Relaxed structures: CaZrP2

In CaZrP2, every Zr atom was replaced by Nb or Ta. Each began in the structure of CaZrP2, and the atoms and the lattice relaxed within its symmetry.

CaZrP2 (R-3m), relaxed in r2SCAN+SOC:
{"group": "R-3m", "cell": {"a": 3.859, "c": 19.818}, "sites": [["Ca", "3a", 0, 0, 0], ["P", "6c", 0, 0, 0.2415], ["Zr", "3b", 0, 0, 0.5]]}

CaNbP2 (R-3m), relaxed in PBEsol:
{"group": "R-3m", "cell": {"a": 3.611, "c": 19.847}, "sites": [["Ca", "3a", 0, 0, 0], ["Nb", "3b", 0, 0, 0.5], ["P", "6c", 0, 0, 0.2401]]}

CaNbP2 (R-3m), relaxed in r2SCAN+SOC:
{"group": "R-3m", "cell": {"a": 3.67, "c": 19.922}, "sites": [["Ca", "3a", 0, 0, 0], ["Nb", "3b", 0, 0, 0.5], ["P", "6c", 0, 0, 0.2396]]}

CaTaP2 (R-3m), relaxed in PBEsol:
{"group": "R-3m", "cell": {"a": 3.617, "c": 19.723}, "sites": [["Ca", "3a", 0, 0, 0], ["P", "6c", 0, 0, 0.2398], ["Ta", "3b", 0, 0, 0.5]]}

CaTaP2 (R-3m), relaxed in r2SCAN+SOC:
{"group": "R-3m", "cell": {"a": 3.667, "c": 19.804}, "sites": [["Ca", "3a", 0, 0, 0], ["P", "6c", 0, 0, 0.2391], ["Ta", "3b", 0, 0, 0.5]]}
